Relaxed surfaces of FeAl3N4 (P63mc)

Miller indices refer to the conventional cell with roughly a = 6.3 Å, c = 5.0 Å. A slab's termination, or an adsorbate's site, needn't be the most stable one. Unless it was free, the lattice is the bulk crystal's, which may come from another functional.

A (10-10) slab (24 Al, 8 Fe and 32 N atoms), relaxed in PBEsol:
64
Lattice="8.0319 0 0 -1.7644 7.8391 0 0 0 23.2008" pbc="T T F"
N 4.382 0.474 7.105
N -0.516 4.393 7.105
N 2.014 2.536 7.234
N 5.148 6.455 7.234
Al 5.486 1.854 7.268
Al 0.588 5.773 7.268
Fe 3.1 3.891 7.404
Fe 6.234 7.811 7.404
Al 2.83 0.991 7.925
Al 0.328 2.992 7.925
Al 5.964 4.911 7.925
Al 3.462 6.912 7.925
N 7.143 1.499 7.963
N 4.778 3.393 7.963
N 2.245 5.419 7.963
N -0.12 7.313 7.963
Al 6.783 0.948 9.801
N 3.171 1.408 9.772
Al 4.315 2.922 9.802
N 0.66 3.417 9.772
Al 1.884 4.868 9.801
N 6.305 5.328 9.772
Al -0.583 6.842 9.802
N 3.793 7.337 9.772
N 5.933 2.416 10.633
N 1.035 6.335 10.633
N 0.32 0.418 10.702
Fe 1.553 1.961 10.692
Al 7.118 3.899 10.685
N 3.454 4.338 10.702
Fe 4.687 5.88 10.692
Al 2.22 7.818 10.685
N 4.338 0.42 12.5
Fe 5.57 1.961 12.513
Al 3.101 3.897 12.516
N -0.56 4.34 12.5
Fe 0.671 5.88 12.513
Al 6.234 7.817 12.516
N 1.915 2.414 12.57
N 5.049 6.334 12.57
Al 2.765 0.946 13.399
N 7.188 1.405 13.431
Al 0.296 2.921 13.401
N 4.672 3.419 13.429
Al 5.899 4.865 13.399
N 2.29 5.325 13.431
Al 3.43 6.841 13.401
N -0.226 7.339 13.429
N 3.122 1.502 15.239
N 0.755 3.393 15.241
N 6.256 5.422 15.239
N 3.889 7.312 15.241
Al 6.844 0.989 15.276
Al 4.34 2.994 15.274
Al 1.945 4.909 15.276
Al -0.558 6.914 15.274
Fe 7.108 3.892 15.79
Fe 2.21 7.811 15.79
Al 1.465 1.854 15.934
Al 4.598 5.773 15.934
N 6.027 2.534 15.965
N 1.129 6.453 15.965
N 0.362 0.473 16.099
N 3.496 4.392 16.099

A (0001) slab (36 Al, 12 Fe and 48 N atoms), relaxed in PBEsol with the first 32 atoms held:
96
Lattice="6.281 0 0 0 10.8613 0 0 0 27.2974" pbc="T T F"
N 0 1.759 12.089
N 3.141 1.807 12.148
N 1.607 4.543 12.088
N 4.674 4.543 12.088
N 0 7.238 12.148
N 3.141 7.189 12.089
N 1.533 9.973 12.088
N 4.748 9.973 12.088
Al 1.57 0.9 12.7
Al 4.711 0.9 12.7
Fe 0 3.613 12.681
Al 3.141 3.621 12.699
Al 1.571 6.33 12.7
Al 4.711 6.33 12.7
Fe 3.141 9.044 12.681
Al 0 9.052 12.699
N 1.533 0.878 14.597
N 4.748 0.878 14.597
N 3.141 3.66 14.599
N 1.607 6.309 14.597
N 4.674 6.309 14.597
N 0 9.091 14.599
N 0 3.613 14.656
N 3.141 9.043 14.656
Al 0 1.798 15.208
Fe 3.141 1.807 15.191
Al 1.57 4.521 15.209
Al 4.711 4.521 15.209
Fe 0 7.237 15.191
Al 3.141 7.229 15.208
Al 1.57 9.952 15.209
Al 4.711 9.952 15.209
N 3.141 1.803 7.248
N 0 7.234 7.248
N 0 1.923 7.373
N 1.485 4.467 7.372
N 4.796 4.467 7.372
N 3.141 7.354 7.373
N 1.655 9.897 7.372
N 4.626 9.897 7.372
Al 1.634 0.94 7.714
Al 4.647 0.94 7.714
Al 3.141 3.542 7.711
Fe 0 3.626 7.74
Al 1.507 6.37 7.714
Al 4.774 6.37 7.714
Al 0 8.972 7.711
Fe 3.141 9.056 7.74
N 1.534 0.88 9.636
N 4.747 0.88 9.636
N 0 3.619 9.636
N 3.141 3.66 9.637
N 1.606 6.311 9.636
N 4.675 6.311 9.636
N 3.141 9.05 9.636
N 0 9.09 9.637
Al 0 1.787 10.174
Fe 3.141 1.811 10.162
Al 1.585 4.531 10.175
Al 4.696 4.531 10.175
Fe 0 7.241 10.162
Al 3.141 7.218 10.174
Al 1.556 9.962 10.175
Al 4.725 9.962 10.175
N 0 1.733 17.15
N 3.141 1.803 17.138
N 1.637 4.556 17.147
N 4.644 4.556 17.147
N 0 7.234 17.138
N 3.141 7.163 17.15
N 1.504 9.987 17.147
N 4.778 9.987 17.147
Al 1.591 0.913 17.633
Al 4.69 0.913 17.633
Fe 0 3.627 17.636
Al 3.141 3.591 17.633
Al 1.55 6.343 17.633
Al 4.731 6.343 17.633
Al 0 9.021 17.633
Fe 3.141 9.058 17.636
N 1.529 0.882 19.597
N 4.752 0.882 19.597
N 3.141 3.669 19.598
N 1.612 6.313 19.597
N 4.669 6.313 19.597
N 0 9.099 19.598
Al 0 1.865 19.703
Al 1.522 4.498 19.714
Al 4.759 4.498 19.714
Al 3.141 7.296 19.703
Al 1.619 9.929 19.714
Al 4.663 9.929 19.714
Fe 3.141 1.811 20.041
Fe 0 7.241 20.041
N 0 3.619 20.157
N 3.141 9.05 20.157

A (11-20) slab (48 Al, 16 Fe and 64 N atoms), relaxed in PBEsol:
128
Lattice="10.0366 0 0 0.0052 10.8613 0 0 0 26.7018" pbc="T T F"
N 1.904 4.52 7.027
N 6.923 4.52 7.027
N 4.415 6.34 7.027
N 9.433 6.34 7.027
Al 0.137 4.713 7.202
Al 5.156 4.713 7.202
Al 2.648 6.146 7.203
Al 7.666 6.146 7.203
Al 2.482 3.595 8.526
N 4.42 3.647 8.537
Al 7.501 3.595 8.526
N 9.439 3.647 8.537
N 1.914 7.212 8.539
N 6.933 7.212 8.539
Al 4.993 7.261 8.527
Al 10.011 7.261 8.527
N 1.783 1.878 8.781
N 6.801 1.878 8.781
N 4.296 8.979 8.785
N 9.315 8.979 8.785
Fe 0.036 1.97 8.947
Fe 5.054 1.97 8.947
Fe 2.553 8.884 8.959
Fe 7.571 8.884 8.959
N 1.948 4.563 10.115
N 6.967 4.563 10.115
N 4.458 6.292 10.114
N 9.476 6.292 10.114
Al 2.49 0.923 10.222
Al 7.508 0.923 10.222
Al 0.044 4.506 10.181
Al 5.062 4.506 10.181
Al 2.554 6.351 10.183
Al 7.573 6.351 10.183
Al 5.002 9.94 10.224
Al 10.02 9.94 10.224
N 4.411 0.861 10.276
N 9.429 0.861 10.276
N 1.906 10.002 10.276
N 6.924 10.002 10.276
Fe 2.514 3.627 11.738
Fe 7.532 3.627 11.738
Fe 0.006 7.24 11.73
Fe 5.025 7.24 11.73
Al 0.03 1.816 11.811
N 1.93 1.766 11.822
Al 5.049 1.816 11.811
N 6.948 1.766 11.822
N 4.49 3.625 11.757
N 9.508 3.625 11.757
N 1.98 7.238 11.756
N 6.998 7.238 11.756
Al 2.544 9.047 11.81
Al 7.563 9.047 11.81
N 4.442 9.102 11.825
N 9.46 9.102 11.825
N 4.438 0.893 13.344
N 9.456 0.893 13.344
Al 0.034 4.537 13.322
Al 5.052 4.537 13.322
Al 2.543 6.329 13.323
Al 7.562 6.329 13.323
N 1.934 9.973 13.341
N 6.952 9.973 13.341
Al 2.541 0.898 13.379
Al 7.559 0.898 13.379
N 1.931 4.542 13.361
N 6.949 4.542 13.361
N 4.441 6.324 13.358
N 9.459 6.324 13.358
Al 0.036 9.968 13.38
Al 5.054 9.968 13.38
N 1.977 1.807 14.946
N 6.995 1.807 14.946
Al 2.542 3.616 14.892
Al 7.56 3.616 14.892
N 4.439 3.672 14.877
N 9.458 3.672 14.877
Al 0.033 7.246 14.891
N 1.933 7.196 14.88
Al 5.051 7.246 14.891
N 6.951 7.196 14.88
N 4.493 9.056 14.945
N 9.511 9.056 14.945
Fe 0.004 1.809 14.971
Fe 5.022 1.809 14.971
Fe 2.517 9.057 14.964
Fe 7.535 9.057 14.964
N 1.903 4.571 16.426
N 6.921 4.571 16.426
N 4.414 6.292 16.425
N 9.432 6.292 16.425
Al 2.552 0.92 16.519
Al 7.57 0.92 16.519
Al 5 4.509 16.478
Al 10.018 4.509 16.478
Al 2.492 6.354 16.48
Al 7.51 6.354 16.48
Al 0.046 9.936 16.521
Al 5.064 9.936 16.521
N 4.455 0.861 16.587
N 9.474 0.861 16.587
N 1.951 9.994 16.587
N 6.969 9.994 16.587
Fe 2.55 3.453 17.743
Fe 7.569 3.453 17.743
Fe 0.039 7.4 17.755
Fe 5.057 7.4 17.755
N 4.294 3.549 17.917
N 9.312 3.549 17.917
N 1.785 7.308 17.921
N 6.803 7.308 17.921
N 1.912 1.782 18.163
Al 4.99 1.831 18.175
N 6.93 1.782 18.163
Al 10.009 1.831 18.175
Al 2.485 9.025 18.176
Al 7.503 9.025 18.176
N 4.423 9.078 18.165
N 9.441 9.078 18.165
Al 2.645 0.715 19.499
Al 7.663 0.715 19.499
Al 0.14 10.143 19.5
Al 5.158 10.143 19.5
N 4.412 0.909 19.675
N 9.43 0.909 19.675
N 1.907 9.951 19.674
N 6.925 9.951 19.674

A (21-30) slab (60 Al, 20 Fe and 80 N atoms), relaxed in PBEsol:
160
Lattice="10.0366 0 0 -5.0105 16.5918 0 0 0 25.7889" pbc="T T F"
N -3.104 14.809 7.019
N 1.915 14.809 7.019
Al 0.148 14.97 7.223
Al 5.166 14.97 7.223
N 4.417 0.009 7.351
N 9.435 0.009 7.351
Al -2.36 16.375 7.489
Al 2.658 16.375 7.489
N -3.23 11.89 8.241
N 1.789 11.89 8.241
Al -2.528 13.622 8.322
Al 2.49 13.622 8.322
N -0.589 13.679 8.34
N 4.429 13.679 8.34
Fe 0.048 11.959 8.405
Fe 5.066 11.959 8.405
Al -0.024 0.633 8.998
N 1.916 0.579 9.002
Al 4.995 0.633 8.998
N 6.934 0.579 9.002
N 1.908 8.898 9.189
N 6.927 8.898 9.189
Al 0.141 8.95 9.342
Al 5.159 8.95 9.342
Al -2.539 10.617 9.441
Al 2.479 10.617 9.441
N -0.612 10.614 9.482
N 4.406 10.614 9.482
N 4.304 2.284 9.55
N 9.322 2.284 9.55
Fe 2.561 2.147 9.713
Fe 7.58 2.147 9.713
Al 0.051 14.209 10.119
Al 5.07 14.209 10.119
N -3.062 14.27 10.065
N 1.956 14.27 10.065
N 1.786 5.979 10.322
N 6.804 5.979 10.322
N -0.554 15.977 10.377
N 4.465 15.977 10.377
Fe 0.045 6.033 10.51
Fe 5.064 6.033 10.51
N -0.617 7.749 10.501
Al 2.477 7.72 10.467
N 4.402 7.749 10.501
Al 7.495 7.72 10.467
Al -2.457 16.014 10.452
Al 2.562 16.014 10.452
Al -0.005 2.952 11.144
Al 5.013 2.952 11.144
N 1.914 2.999 11.216
N 6.933 2.999 11.216
N -3.075 11.215 11.195
N 1.944 11.215 11.195
Al 0.043 11.269 11.199
Al 5.061 11.269 11.199
Al 2.503 4.755 11.53
Al 7.521 4.755 11.53
Fe -2.497 13.047 11.487
N -0.518 13.044 11.501
Fe 2.522 13.047 11.487
N 4.5 13.044 11.501
N -0.595 4.682 11.578
N 4.423 4.682 11.578
N 1.939 8.32 12.218
N 6.958 8.32 12.218
N -3.039 16.585 12.164
Fe 0.007 16.588 12.156
N 1.979 16.585 12.164
Fe 5.026 16.588 12.156
Al 0.041 8.285 12.26
Al 5.06 8.285 12.26
Al 2.555 1.759 12.526
N 4.45 1.828 12.541
Al 7.573 1.759 12.526
N 9.468 1.828 12.541
N -0.569 10.055 12.52
N 4.449 10.055 12.52
Al -2.472 10.066 12.567
Al 2.547 10.066 12.567
Al 0.042 13.625 13.224
Al 5.06 13.625 13.224
Al 0.045 5.338 13.263
N 1.942 5.277 13.251
Al 5.064 5.338 13.263
N 6.96 5.277 13.251
N -3.074 13.636 13.274
N 1.944 13.636 13.274
Al -2.461 15.407 13.528
Al 2.557 15.407 13.528
N -0.531 7.106 13.626
Fe 2.511 7.108 13.634
N 4.487 7.106 13.626
Fe 7.529 7.108 13.634
N -0.564 15.371 13.572
N 4.454 15.371 13.572
N 1.913 2.418 14.211
N 6.931 2.418 14.211
Al -0.008 2.345 14.261
Al 5.011 2.345 14.261
N -3.032 10.647 14.291
Fe 0.011 10.644 14.31
N 1.986 10.647 14.291
Fe 5.029 10.644 14.31
N -0.594 4.101 14.575
Al 2.505 4.147 14.646
N 4.424 4.101 14.575
Al 7.524 4.147 14.646
Al -2.463 12.42 14.593
Al 2.555 12.42 14.593
N -0.564 12.479 14.596
N 4.455 12.479 14.596
Fe 2.557 1.065 15.271
Fe 7.576 1.065 15.271
Al 0.047 7.671 15.341
Al 5.065 7.671 15.341
N -3.118 15.943 15.289
N 1.9 15.943 15.289
Al -0.026 15.969 15.321
Al 4.992 15.969 15.321
N 1.951 7.707 15.413
N 6.97 7.707 15.413
N 4.295 1.118 15.469
N 9.314 1.118 15.469
N -0.557 9.414 15.726
N 4.461 9.414 15.726
Al -2.46 9.477 15.67
Al 2.558 9.477 15.67
Fe 0.049 4.942 16.087
Fe 5.068 4.942 16.087
N 1.794 4.81 16.241
N 6.813 4.81 16.241
N -3.117 13.077 16.311
Al -0.027 13.074 16.348
N 1.901 13.077 16.311
Al 4.992 13.074 16.348
Al -2.361 14.741 16.448
Al 2.657 14.741 16.448
N -0.594 14.794 16.603
N 4.424 14.794 16.603
N -0.592 6.517 16.791
Al 2.488 6.459 16.794
N 4.426 6.517 16.791
Al 7.506 6.459 16.794
Fe -2.458 11.725 17.376
Fe 2.56 11.725 17.376
N 1.917 10.008 17.451
N 6.936 10.008 17.451
Al -0.022 10.063 17.467
Al 4.996 10.063 17.467
N -0.719 11.798 17.545
N 4.299 11.798 17.545
Al 0.144 7.312 18.303
Al 5.162 7.312 18.303
N 1.91 7.086 18.441
N 6.928 7.086 18.441
Al -2.365 8.716 18.567
Al 2.653 8.716 18.567
N -0.599 8.879 18.772
N 4.42 8.879 18.772
